Relaxed structures from a DFT study of an adlayer of SiH on Si-terminated MnP-type RhSi(011) (axes b < a < c)

They can include metastable forms and reference structures, such as a clean host or a free molecule. Learned potentials proposed many of the starting structures, and made any amorphous part.

A slab (H16Rh48Si64), relaxed in rev-vdW-DF2 with the first 48 atoms held:
128
Lattice="13.2151 0 0 -5.5688 11.9845 0 0 0 25" pbc="T T F"
Si 12.645 1.027 6
Si 5.431 1.414 6
Si 7.949 4.023 6
Si 0.735 4.41 6
Si 3.253 7.019 6
Si 9.255 7.406 6
Si -1.443 10.016 6
Si 4.559 10.403 6
Rh 10.353 0.718 6.726
Rh 1.421 2.201 6.726
Rh 5.657 3.714 6.726
Rh 9.94 5.197 6.726
Rh 0.961 6.71 6.726
Rh 5.244 8.194 6.726
Rh -3.735 9.707 6.726
Rh 0.548 11.19 6.726
Rh 3.475 0.243 6.992
Rh 7.711 1.756 6.992
Rh -1.221 3.239 6.992
Rh 3.015 4.752 6.992
Rh 7.298 6.235 6.992
Rh -1.681 7.748 6.992
Rh 2.602 9.231 6.992
Rh 6.838 10.744 6.992
Si 3.701 2.543 7.718
Si 9.702 2.93 7.718
Si -0.995 5.539 7.718
Si 5.006 5.926 7.718
Si 7.524 8.535 7.718
Si 0.31 8.922 7.718
Si 2.828 11.531 7.718
Si -4.386 11.918 7.718
Si 0.161 2.173 8.795
Si 6.162 2.559 8.795
Si 8.68 5.169 8.795
Si 1.466 5.556 8.795
Si 3.984 8.165 8.795
Si -3.23 8.552 8.795
Si -0.712 11.161 8.795
Si 5.289 11.548 8.795
Rh 6.848 0.35 9.521
Rh 11.084 1.863 9.521
Rh 2.152 3.346 9.521
Rh 6.388 4.859 9.521
Rh -2.544 6.343 9.521
Rh 1.692 7.856 9.521
Rh 5.975 9.339 9.521
Rh -3.004 10.852 9.521
Rh 4.227 1.428 9.815
Rh 8.454 2.926 9.755
Rh -0.45 4.408 9.756
Rh 3.737 5.91 9.762
Rh 8.026 7.381 9.778
Rh -0.955 8.91 9.755
Rh 3.347 10.392 9.817
Rh 7.59 11.902 9.801
Si 10.478 4.09 10.441
Si -0.255 6.734 10.447
Si 9.12 0.708 10.471
Si 1.928 1.081 10.547
Si 4.379 3.741 10.499
Si 8.279 9.674 10.509
Si 1.072 10.03 10.53
Si 5.706 7.066 10.578
Si 6.931 3.766 11.548
Si 5.627 0.335 11.608
Si 11.641 0.731 11.58
Si 0.988 3.345 11.613
Si 9.458 6.34 11.562
Si 4.714 9.357 11.61
Si -2.482 9.767 11.637
Si 2.246 6.852 11.668
Rh -1.388 3.046 12.21
Rh 3.364 0.088 12.343
Rh 7.589 1.58 12.268
Rh -1.766 7.536 12.326
Rh 6.789 10.534 12.331
Rh 9.124 4.054 12.423
Rh 2.976 4.633 12.443
Rh 0.243 5.448 12.421
Rh 7.137 6.077 12.396
Rh 2.487 9.137 12.506
Rh -0.213 10.04 12.473
Rh 4.982 2.57 12.555
Rh 8.803 8.489 12.595
Rh 4.088 11.561 12.576
Rh 0.644 1.105 12.652
Rh 4.469 7.099 12.892
Si 9.842 1.922 13.075
Si 6.512 8.31 13.137
Si 5.267 4.846 13.17
Si 2.755 2.253 13.281
Si -1.927 5.243 13.27
Si 0.472 7.815 13.326
Si 1.741 11.302 13.321
Si -4.181 10.911 13.38
Si 6.591 2.238 14.327
Si 12.057 2.186 14.422
Si 1.044 4.727 14.535
Si 8.315 6.877 14.496
Si -2.631 8.041 14.484
Si 6.173 10.456 14.613
Si 9.495 4.904 14.65
Si 3.14 5.936 14.689
Si -1.549 11.88 14.672
Si 10.459 0.4 14.845
Si 1.162 2.371 14.943
Si 2.924 9.403 14.891
Si 4.964 8.329 14.982
H 7.084 3.404 15.149
Si 6.259 0.133 15.283
Si -3.024 10.199 15.318
H 3.427 1.073 15.423
H 11.585 3.199 15.447
Si 1.547 7.626 15.423
H -1.997 7.225 15.587
H 7.294 10.432 15.622
H 0.289 5.339 15.705
H 7.518 7.186 15.726
H 3.95 5.327 15.81
H 3.008 10.574 15.823
H 9.432 4.144 15.938
H 9.523 0.656 15.988
H 1.386 1.794 16.308
H 5.378 7.658 16.252
H -3.605 10.215 16.706
H 1.018 11.748 16.7
H 0.961 7.356 16.781

A slab (H20Rh48Si68), relaxed in rev-vdW-DF2 with the first 48 atoms held:
136
Lattice="13.2151 0 0 -5.5688 11.9845 0 0 0 25" pbc="T T F"
Si 12.645 1.027 6
Si 5.431 1.414 6
Si 7.949 4.023 6
Si 0.735 4.41 6
Si 3.253 7.019 6
Si 9.255 7.406 6
Si -1.443 10.016 6
Si 4.559 10.403 6
Rh 10.353 0.718 6.726
Rh 1.421 2.201 6.726
Rh 5.657 3.714 6.726
Rh 9.94 5.197 6.726
Rh 0.961 6.71 6.726
Rh 5.244 8.194 6.726
Rh -3.735 9.707 6.726
Rh 0.548 11.19 6.726
Rh 3.475 0.243 6.992
Rh 7.711 1.756 6.992
Rh -1.221 3.239 6.992
Rh 3.015 4.752 6.992
Rh 7.298 6.235 6.992
Rh -1.681 7.748 6.992
Rh 2.602 9.231 6.992
Rh 6.838 10.744 6.992
Si 3.701 2.543 7.718
Si 9.702 2.93 7.718
Si -0.995 5.539 7.718
Si 5.006 5.926 7.718
Si 7.524 8.535 7.718
Si 0.31 8.922 7.718
Si 2.828 11.531 7.718
Si -4.386 11.918 7.718
Si 0.161 2.173 8.795
Si 6.162 2.559 8.795
Si 8.68 5.169 8.795
Si 1.466 5.556 8.795
Si 3.984 8.165 8.795
Si -3.23 8.552 8.795
Si -0.712 11.161 8.795
Si 5.289 11.548 8.795
Rh 6.848 0.35 9.521
Rh 11.084 1.863 9.521
Rh 2.152 3.346 9.521
Rh 6.388 4.859 9.521
Rh -2.544 6.343 9.521
Rh 1.692 7.856 9.521
Rh 5.975 9.339 9.521
Rh -3.004 10.852 9.521
Rh 3.745 5.914 9.739
Rh 4.208 1.374 9.765
Rh 8.453 2.944 9.79
Rh -0.489 4.388 9.786
Rh -0.939 8.925 9.772
Rh 3.359 10.406 9.797
Rh 7.592 11.934 9.831
Rh 8.045 7.379 9.862
Si 9.13 0.721 10.449
Si 4.425 3.708 10.422
Si 1.959 1.077 10.515
Si -0.271 6.716 10.46
Si 5.77 7.045 10.507
Si 8.226 9.715 10.537
Si 1.056 10.049 10.513
Si 10.453 4.079 10.552
Si 5.558 0.329 11.565
Si 11.633 0.815 11.619
Si 0.895 3.375 11.591
Si 6.97 3.821 11.625
Si 2.218 6.78 11.586
Si 4.82 9.389 11.621
Si -2.484 9.787 11.606
Si 9.452 6.347 11.658
Rh 7.564 1.519 12.261
Rh 2.923 4.579 12.28
Rh -1.747 7.557 12.257
Rh 2.548 9.101 12.329
Rh 4.962 2.566 12.39
Rh 4.495 7.041 12.432
Rh 6.769 10.617 12.437
Rh 3.338 0.113 12.481
Rh -1.416 3.105 12.463
Rh 0.223 5.487 12.494
Rh 0.657 1.153 12.557
Rh 9.151 4.088 12.634
Rh 8.744 8.518 12.594
Rh 4.08 11.569 12.572
Rh 7.176 6.092 12.748
Rh -0.207 9.988 12.706
Si 9.788 1.916 13.116
Si 5.15 4.824 13.09
Si 1.793 11.239 13.069
Si 2.724 2.39 13.298
Si 0.688 7.762 13.306
Si 6.369 8.319 13.314
Si -4.199 10.945 13.252
Si -1.981 5.396 13.386
Si -1.524 8.698 14.343
Si 6.841 1.302 14.515
Si 2.701 5.404 14.543
Si 8.544 7.121 14.589
Si 11.535 2.373 14.749
Si 0.556 4.543 14.742
Si 3.311 9.288 14.658
Si 10.323 0.282 14.842
Si 0.594 2.173 14.759
Si -3.633 9.419 14.846
Si 6.621 10.971 14.827
Si 3.62 0.137 14.911
Si 0.107 11.101 14.865
Si 6.605 5.149 14.984
Si 8.687 4.061 15.096
Si 1.97 7.5 15.259
Si 10.211 5.734 15.445
Si 5.531 8.995 15.38
H 7.969 1.03 15.455
H 3.691 4.824 15.528
H -0.954 7.95 15.522
H 2.761 10.416 15.493
Si 3.462 2.359 15.579
Si 5.668 3.009 15.576
H 10.939 3.324 15.754
H 7.674 7.467 15.771
H 7.661 11.475 15.782
H -0.244 5.049 15.918
H -2.788 11.314 15.875
H 1.08 1.413 15.961
H 5.955 6.027 16.009
H 9.565 0.269 16.128
H 8.612 2.941 16.095
H 0.606 10.42 16.103
H -4.183 9.406 16.239
H 1.41 7.34 16.651
H 5.589 8.276 16.694
H 2.754 2.742 16.844
H -2.453 6.199 16.761
H 6.101 3.092 17.032

A slab (H20Rh48Si68), relaxed in rev-vdW-DF2 with the first 48 atoms held:
136
Lattice="13.2151 0 0 -5.5688 11.9845 0 0 0 25" pbc="T T F"
Si 12.645 1.027 6
Si 5.431 1.414 6
Si 7.949 4.023 6
Si 0.735 4.41 6
Si 3.253 7.019 6
Si 9.255 7.406 6
Si -1.443 10.016 6
Si 4.559 10.403 6
Rh 10.353 0.718 6.726
Rh 1.421 2.201 6.726
Rh 5.657 3.714 6.726
Rh 9.94 5.197 6.726
Rh 0.961 6.71 6.726
Rh 5.244 8.194 6.726
Rh -3.735 9.707 6.726
Rh 0.548 11.19 6.726
Rh 3.475 0.243 6.992
Rh 7.711 1.756 6.992
Rh -1.221 3.239 6.992
Rh 3.015 4.752 6.992
Rh 7.298 6.235 6.992
Rh -1.681 7.748 6.992
Rh 2.602 9.231 6.992
Rh 6.838 10.744 6.992
Si 3.701 2.543 7.718
Si 9.702 2.93 7.718
Si -0.995 5.539 7.718
Si 5.006 5.926 7.718
Si 7.524 8.535 7.718
Si 0.31 8.922 7.718
Si 2.828 11.531 7.718
Si -4.386 11.918 7.718
Si 0.161 2.173 8.795
Si 6.162 2.559 8.795
Si 8.68 5.169 8.795
Si 1.466 5.556 8.795
Si 3.984 8.165 8.795
Si -3.23 8.552 8.795
Si -0.712 11.161 8.795
Si 5.289 11.548 8.795
Rh 6.848 0.35 9.521
Rh 11.084 1.863 9.521
Rh 2.152 3.346 9.521
Rh 6.388 4.859 9.521
Rh -2.544 6.343 9.521
Rh 1.692 7.856 9.521
Rh 5.975 9.339 9.521
Rh -3.004 10.852 9.521
Rh 4.203 1.371 9.762
Rh 8.46 2.949 9.793
Rh -0.49 4.376 9.753
Rh 3.757 5.926 9.789
Rh 8.04 7.386 9.775
Rh -0.939 8.917 9.758
Rh 3.343 10.398 9.815
Rh 7.586 11.927 9.798
Si 9.121 0.733 10.444
Si 1.947 1.077 10.51
Si 4.432 3.706 10.453
Si -0.262 6.699 10.453
Si 5.76 7.064 10.5
Si 8.257 9.689 10.501
Si 1.023 10.061 10.547
Si 10.465 4.068 10.565
Si 5.562 0.328 11.588
Si 11.616 0.827 11.615
Si 0.893 3.353 11.564
Si 6.903 3.774 11.637
Si 9.441 6.34 11.588
Si 2.24 6.763 11.58
Si 4.745 9.347 11.583
Si -2.495 9.768 11.606
Rh -1.739 7.579 12.236
Rh 7.577 1.55 12.263
Rh 2.902 4.531 12.27
Rh 7.116 6.03 12.346
Rh 6.73 10.553 12.269
Rh 3.295 0.06 12.448
Rh 4.923 2.517 12.402
Rh 2.496 9.079 12.359
Rh -1.383 3.146 12.459
Rh 0.26 5.561 12.485
Rh 4.059 11.582 12.543
Rh 0.599 1.091 12.556
Rh 9.172 4.106 12.638
Rh 4.492 7.043 12.597
Rh 8.694 8.436 12.612
Rh -0.211 10.024 12.804
Si 1.805 11.296 13.145
Si 9.847 1.935 13.178
Si 2.646 2.323 13.291
Si -2.025 5.447 13.319
Si 0.648 7.803 13.306
Si 6.41 8.34 13.288
Si -4.246 10.918 13.257
Si 5.23 4.806 13.37
Si -1.571 8.704 14.349
Si 2.004 4.929 14.408
Si 8.217 6.59 14.354
Si 6.763 1.541 14.5
Si 6.253 10.698 14.521
Si -0.168 4.123 14.626
Si 3.104 8.943 14.63
Si -0.134 1.817 14.749
Si -3.758 9.256 14.764
Si 3.64 0.087 14.857
Si 0.224 11.261 14.942
Si 4.372 11.907 14.944
Si 4.164 6.717 15.02
Si 9.382 3.625 15.188
Si 5.417 3.35 15.271
Si 1.702 7.073 15.316
Si 10.155 5.762 15.355
H 7.907 1.333 15.468
H 2.832 4.288 15.523
H 7.231 6.749 15.501
H -0.978 7.972 15.529
Si 5.306 8.67 15.505
H 7.388 10.668 15.512
Si 3.341 2.303 15.559
Si 10.931 1.901 15.732
H 2.288 9.671 15.662
H -2.672 11.14 15.796
H 0.736 1.298 15.878
H -0.723 4.742 15.881
H 8.175 3.39 16.045
H 3.425 11.367 15.968
H 8.896 8.97 16.125
H 0.654 10.669 16.249
H 4.169 5.91 16.295
H 5.929 3.93 16.57
H -2.525 6.38 16.618
H 1.234 7.131 16.74
H 2.646 2.455 16.881
H 5.632 9.009 16.935
H 10.884 1.609 17.215

A slab (H20Rh48Si68), relaxed in rev-vdW-DF2 with the first 48 atoms held:
136
Lattice="13.2151 0 0 -5.5688 11.9845 0 0 0 25" pbc="T T F"
Si 12.645 1.027 6
Si 5.431 1.414 6
Si 7.949 4.023 6
Si 0.735 4.41 6
Si 3.253 7.019 6
Si 9.255 7.406 6
Si -1.443 10.016 6
Si 4.559 10.403 6
Rh 10.353 0.718 6.726
Rh 1.421 2.201 6.726
Rh 5.657 3.714 6.726
Rh 9.94 5.197 6.726
Rh 0.961 6.71 6.726
Rh 5.244 8.194 6.726
Rh -3.735 9.707 6.726
Rh 0.548 11.19 6.726
Rh 3.475 0.243 6.992
Rh 7.711 1.756 6.992
Rh -1.221 3.239 6.992
Rh 3.015 4.752 6.992
Rh 7.298 6.235 6.992
Rh -1.681 7.748 6.992
Rh 2.602 9.231 6.992
Rh 6.838 10.744 6.992
Si 3.701 2.543 7.718
Si 9.702 2.93 7.718
Si -0.995 5.539 7.718
Si 5.006 5.926 7.718
Si 7.524 8.535 7.718
Si 0.31 8.922 7.718
Si 2.828 11.531 7.718
Si -4.386 11.918 7.718
Si 0.161 2.173 8.795
Si 6.162 2.559 8.795
Si 8.68 5.169 8.795
Si 1.466 5.556 8.795
Si 3.984 8.165 8.795
Si -3.23 8.552 8.795
Si -0.712 11.161 8.795
Si 5.289 11.548 8.795
Rh 6.848 0.35 9.521
Rh 11.084 1.863 9.521
Rh 2.152 3.346 9.521
Rh 6.388 4.859 9.521
Rh -2.544 6.343 9.521
Rh 1.692 7.856 9.521
Rh 5.975 9.339 9.521
Rh -3.004 10.852 9.521
Rh 4.211 1.388 9.765
Rh 8.453 2.942 9.778
Rh -0.462 4.402 9.78
Rh 3.76 5.94 9.8
Rh 8.04 7.369 9.781
Rh -0.96 8.913 9.771
Rh 3.349 10.396 9.793
Rh 7.596 11.93 9.836
Si 10.491 4.091 10.428
Si 9.114 0.698 10.491
Si 1.945 1.091 10.53
Si 4.409 3.723 10.451
Si -0.303 6.734 10.498
Si 5.81 7.052 10.496
Si 1.07 10.05 10.499
Si 8.24 9.684 10.563
Si 5.606 0.351 11.601
Si 11.625 0.776 11.614
Si 0.919 3.381 11.607
Si 6.876 3.832 11.613
Si 9.491 6.474 11.625
Si 2.195 6.766 11.615
Si 4.804 9.383 11.601
Si -2.485 9.768 11.643
Rh 7.568 1.575 12.296
Rh 2.914 4.564 12.333
Rh 3.346 0.115 12.405
Rh 4.943 2.561 12.383
Rh 11.765 3.087 12.404
Rh 9.132 4.065 12.393
Rh 2.518 9.078 12.362
Rh 6.768 10.627 12.429
Rh 0.195 5.492 12.487
Rh 4.482 6.989 12.473
Rh -1.726 7.626 12.47
Rh -0.198 10.062 12.473
Rh 0.641 1.178 12.642
Rh 7.218 6.117 12.626
Rh 8.758 8.591 12.684
Rh 4.032 11.517 12.702
Si 9.774 1.906 13.052
Si 2.706 2.376 13.346
Si 5.226 4.822 13.325
Si -2.062 5.311 13.297
Si 0.586 7.859 13.292
Si 6.386 8.327 13.302
Si -4.149 10.969 13.294
Si 1.705 11.279 13.252
Si 8.422 4.954 14.373
Si 2.523 5.202 14.547
Si 3.514 9.693 14.507
Si 7.08 1.99 14.642
Si 4.024 0.043 14.735
Si 3.98 7.3 14.737
Si 8.339 7.28 14.725
Si 0.471 2.275 14.814
Si 11.383 2.529 14.751
Si 0.296 4.653 14.766
Si -1.738 8.286 14.82
Si 6.761 11.249 14.781
Si 10.314 0.335 14.867
Si -3.68 9.49 14.999
Si 5.511 3.599 15.317
Si 1.732 7.381 15.319
Si 0.712 11.865 15.274
H 8.346 2.18 15.44
Si -2.702 6.224 15.381
Si 5.757 9.256 15.393
Si 3.621 2.216 15.554
H 10.652 3.477 15.658
H 3.325 4.637 15.698
H 2.697 10.057 15.716
H -2.246 11.111 15.716
H 8.199 4.439 15.759
H -0.661 8.748 15.772
H 7.703 11.739 15.837
H 4.818 6.787 15.874
H -0.38 5.199 16
H 7.51 7.211 15.977
H 9.489 0.314 16.115
H 0.949 1.661 16.096
H -4.298 9.634 16.361
H 5.837 4.314 16.61
H 0.974 11.303 16.642
H 10.396 5.614 16.752
H 1.38 7.309 16.778
H 5.724 8.747 16.806
H 2.94 2.398 16.882

A slab (H21Rh48Si69), relaxed in rev-vdW-DF2 with the first 48 atoms held:
138
Lattice="13.2151 0 0 -5.5688 11.9845 0 0 0 25" pbc="T T F"
Si 12.645 1.027 6
Si 5.431 1.414 6
Si 7.949 4.023 6
Si 0.735 4.41 6
Si 3.253 7.019 6
Si 9.255 7.406 6
Si -1.443 10.016 6
Si 4.559 10.403 6
Rh 10.353 0.718 6.726
Rh 1.421 2.201 6.726
Rh 5.657 3.714 6.726
Rh 9.94 5.197 6.726
Rh 0.961 6.71 6.726
Rh 5.244 8.194 6.726
Rh -3.735 9.707 6.726
Rh 0.548 11.19 6.726
Rh 3.475 0.243 6.992
Rh 7.711 1.756 6.992
Rh -1.221 3.239 6.992
Rh 3.015 4.752 6.992
Rh 7.298 6.235 6.992
Rh -1.681 7.748 6.992
Rh 2.602 9.231 6.992
Rh 6.838 10.744 6.992
Si 3.701 2.543 7.718
Si 9.702 2.93 7.718
Si -0.995 5.539 7.718
Si 5.006 5.926 7.718
Si 7.524 8.535 7.718
Si 0.31 8.922 7.718
Si 2.828 11.531 7.718
Si -4.386 11.918 7.718
Si 0.161 2.173 8.795
Si 6.162 2.559 8.795
Si 8.68 5.169 8.795
Si 1.466 5.556 8.795
Si 3.984 8.165 8.795
Si -3.23 8.552 8.795
Si -0.712 11.161 8.795
Si 5.289 11.548 8.795
Rh 6.848 0.35 9.521
Rh 11.084 1.863 9.521
Rh 2.152 3.346 9.521
Rh 6.388 4.859 9.521
Rh -2.544 6.343 9.521
Rh 1.692 7.856 9.521
Rh 5.975 9.339 9.521
Rh -3.004 10.852 9.521
Rh 4.217 1.384 9.77
Rh 8.462 2.957 9.779
Rh -0.514 4.363 9.808
Rh 3.765 5.935 9.784
Rh 8.016 7.352 9.812
Rh -0.935 8.921 9.768
Rh 3.348 10.403 9.812
Rh 7.595 11.942 9.815
Si 9.13 0.744 10.429
Si 4.443 3.72 10.422
Si 1.961 1.082 10.492
Si -0.268 6.704 10.472
Si 8.265 9.678 10.502
Si 10.444 4.067 10.605
Si 5.763 7.034 10.581
Si 1.039 10.055 10.55
Si 5.584 0.351 11.572
Si 11.625 0.9 11.625
Si 0.865 3.374 11.565
Si 6.974 3.886 11.629
Si 9.466 6.42 11.637
Si 2.268 6.812 11.594
Si 4.765 9.378 11.588
Si -2.453 9.823 11.608
Rh 7.583 1.577 12.213
Rh 2.897 4.563 12.237
Rh -1.722 7.621 12.291
Rh 6.75 10.611 12.288
Rh 3.356 0.137 12.44
Rh 4.968 2.591 12.406
Rh 2.539 9.096 12.4
Rh 0.65 1.125 12.533
Rh 0.255 5.556 12.513
Rh 4.062 11.585 12.512
Rh 9.198 4.14 12.687
Rh 7.227 6.165 12.703
Rh 4.543 7.075 12.709
Rh 8.783 8.604 12.651
Rh -1.356 3.157 12.771
Rh -0.182 10.067 12.785
Si 1.833 11.302 13.122
Si 9.78 1.943 13.194
Si 2.693 2.369 13.242
Si -4.179 10.982 13.241
Si 5.136 4.814 13.271
Si 0.63 7.829 13.299
Si 6.451 8.432 13.281
Si -2.022 5.492 13.399
Si 2.102 5.168 14.366
Si -1.546 8.787 14.37
Si 6.797 1.504 14.45
Si 6.337 10.747 14.544
Si 0.024 4.121 14.674
Si 8.582 7.247 14.691
Si 3.131 8.995 14.729
Si 10.096 0.108 14.84
Si 3.725 0.184 14.835
Si 0.589 1.829 14.804
Si 7.112 5.119 14.785
Si 11.516 2.044 14.948
Si -3.625 9.546 14.943
Si 0.254 11.257 14.927
Si 4.679 6.666 15.209
Si 5.503 3.262 15.291
Si 8.994 3.9 15.319
Si 1.695 7.261 15.322
H 7.942 1.369 15.412
H 2.918 4.369 15.407
Si 3.373 2.394 15.544
Si 10.259 5.813 15.506
H -0.986 8.042 15.556
Si 5.324 8.831 15.609
H 2.58 10.109 15.582
H 7.449 10.839 15.553
H 6.169 6.049 15.746
H -2.564 11.277 15.829
H -0.598 4.632 15.943
H 7.685 7.595 15.86
H 1.22 1.083 15.951
H 9.375 0.03 16.145
H 10.952 2.887 16.063
H 0.668 10.686 16.247
H 3.943 6.139 16.422
H -4.054 9.628 16.377
H 8.684 3.019 16.492
H 5.848 3.724 16.706
H 1.057 7.142 16.678
H -2.342 6.32 16.78
H 2.763 2.607 16.902
H 5.638 9.216 17.033

A slab (H21Rh48Si69), relaxed in rev-vdW-DF2 with the first 48 atoms held:
138
Lattice="13.2151 0 0 -5.5688 11.9845 0 0 0 25" pbc="T T F"
Si 12.645 1.027 6
Si 5.431 1.414 6
Si 7.949 4.023 6
Si 0.735 4.41 6
Si 3.253 7.019 6
Si 9.255 7.406 6
Si -1.443 10.016 6
Si 4.559 10.403 6
Rh 10.353 0.718 6.726
Rh 1.421 2.201 6.726
Rh 5.657 3.714 6.726
Rh 9.94 5.197 6.726
Rh 0.961 6.71 6.726
Rh 5.244 8.194 6.726
Rh -3.735 9.707 6.726
Rh 0.548 11.19 6.726
Rh 3.475 0.243 6.992
Rh 7.711 1.756 6.992
Rh -1.221 3.239 6.992
Rh 3.015 4.752 6.992
Rh 7.298 6.235 6.992
Rh -1.681 7.748 6.992
Rh 2.602 9.231 6.992
Rh 6.838 10.744 6.992
Si 3.701 2.543 7.718
Si 9.702 2.93 7.718
Si -0.995 5.539 7.718
Si 5.006 5.926 7.718
Si 7.524 8.535 7.718
Si 0.31 8.922 7.718
Si 2.828 11.531 7.718
Si -4.386 11.918 7.718
Si 0.161 2.173 8.795
Si 6.162 2.559 8.795
Si 8.68 5.169 8.795
Si 1.466 5.556 8.795
Si 3.984 8.165 8.795
Si -3.23 8.552 8.795
Si -0.712 11.161 8.795
Si 5.289 11.548 8.795
Rh 6.848 0.35 9.521
Rh 11.084 1.863 9.521
Rh 2.152 3.346 9.521
Rh 6.388 4.859 9.521
Rh -2.544 6.343 9.521
Rh 1.692 7.856 9.521
Rh 5.975 9.339 9.521
Rh -3.004 10.852 9.521
Rh 4.198 1.387 9.775
Rh 8.46 2.954 9.792
Rh -0.501 4.362 9.816
Rh 3.771 5.934 9.808
Rh 8.023 7.364 9.832
Rh -0.932 8.915 9.764
Rh 3.355 10.405 9.759
Rh 7.59 11.94 9.786
Si 9.142 0.732 10.46
Si 1.926 1.086 10.548
Si 4.436 3.715 10.451
Si -0.26 6.691 10.488
Si 8.235 9.711 10.495
Si 1.038 10.075 10.494
Si 10.462 4.058 10.583
Si 5.783 7.031 10.621
Si 5.569 0.411 11.552
Si 11.636 0.928 11.62
Si 0.905 3.387 11.604
Si 9.442 6.392 11.636
Si 2.274 6.776 11.593
Si 4.835 9.368 11.584
Si -2.432 9.811 11.577
Si 6.974 3.916 11.652
Rh 2.529 9.108 12.227
Rh 7.594 1.589 12.261
Rh 2.899 4.563 12.347
Rh -1.741 7.599 12.253
Rh 6.79 10.667 12.315
Rh 4.985 2.634 12.448
Rh 3.375 0.148 12.473
Rh 9.197 4.125 12.633
Rh 0.28 5.612 12.576
Rh 8.774 8.582 12.561
Rh 4.047 11.57 12.576
Rh 0.679 1.112 12.72
Rh 4.491 7.08 12.693
Rh -1.326 3.168 12.763
Rh 7.216 6.184 12.819
Rh -0.188 10.023 12.761
Si 1.754 11.322 13.007
Si -4.083 10.884 13.195
Si 9.78 1.955 13.294
Si 2.736 2.369 13.32
Si 5.17 4.869 13.286
Si -2.044 5.507 13.379
Si 0.769 7.878 13.36
Si 6.459 8.498 13.363
Si -1.543 8.722 14.337
Si 3.6 9.729 14.279
Si 7.002 11.799 14.447
Si 6.876 1.37 14.517
Si 2.041 5.114 14.463
Si -0.079 4.162 14.684
Si 8.598 7.26 14.678
Si 10.276 0.049 14.791
Si 3.728 0.191 14.891
Si 0.207 11.162 14.897
Si 0.747 1.969 14.954
Si 11.595 2.137 14.953
Si 6.961 5.157 14.969
Si -3.622 9.475 14.95
Si 8.896 3.927 15.186
Si 4.081 7.041 15.231
Si 5.644 3.147 15.411
Si 1.787 7.258 15.393
Si 5.476 8.834 15.434
H 2.577 9.986 15.359
H 8.023 1.102 15.454
H 2.82 4.281 15.518
Si 10.227 5.779 15.489
H -0.96 7.935 15.487
Si 3.477 2.41 15.636
H 7.559 11.271 15.734
H -2.683 11.33 15.818
H 7.709 7.618 15.851
H -0.649 4.625 15.992
H 4.256 5.846 16.132
H 9.809 0.042 16.216
H 1.282 1.337 16.202
H 11.039 2.645 16.249
H 6.426 5.889 16.155
H 0.708 10.528 16.159
H 8.746 2.909 16.275
H -4.071 9.683 16.367
H 1.061 7.168 16.705
H 5.902 9.564 16.68
H -2.36 6.237 16.773
H 6.046 3.389 16.863
H 2.967 2.565 17.042
